Relaxed crystal structures

NaTeF5 (Pbcm), relaxed in r2SCAN+rVV10:
{"group": "Pbcm", "cell": {"a": 4.156, "b": 9.075, "c": 10.469}, "sites": [["Na", "4c", 0.5256, 0.25, 0], ["Te", "4d", 0.1302, 0.0399, 0.25], ["F", "4d", 0.4783, 0.176, 0.25], ["F", "8e", 1.0147, 0.1789, 0.1104], ["F", "8e", 0.4197, 0.9517, 0.1216]]}

SrCl2F8 (I422), relaxed in r2SCAN+rVV10:
{"group": "I422", "cell": {"a": 5.701, "c": 10.462}, "sites": [["Sr", "2a", 0, 0, 0], ["Cl", "4d", 0, 0.5, 0.25], ["F", "16k", 0.1562, 0.3388, 0.873]]}

Sr2(O2)F2 (C2/m), relaxed in r2SCAN+rVV10:
{"group": "C2/m", "cell": {"a": 7.292, "b": 3.765, "c": 6.516, "beta": 97.35}, "sites": [["Sr", "4i", 0.137, 0, 0.2361], ["O", "4i", 0.4269, 0, 0.0688], ["F", "4i", 0.1719, 0, 0.6214]]}

Sr2(O2)F2 (C2/m), relaxed in HSE06+D3:
{"group": "C2/m", "cell": {"a": 6.359, "b": 4.405, "c": 6.492, "beta": 93.66}, "sites": [["Sr", "4i", 0.1969, 0, 0.7597], ["O", "4g", 0, 0.3341, 0], ["F", "4i", 0.1863, 0, 0.3755]]}

Sr2(O2)F2 (C2/m), relaxed in HSE06+D3:
{"group": "C2/m", "cell": {"a": 6.752, "b": 4.135, "c": 6.638, "beta": 97.36}, "sites": [["Sr", "4i", 0.2017, 0, 0.2549], ["O", "4i", 0.4353, 0, 0.5807], ["F", "4i", 0.1589, 0, 0.873]]}
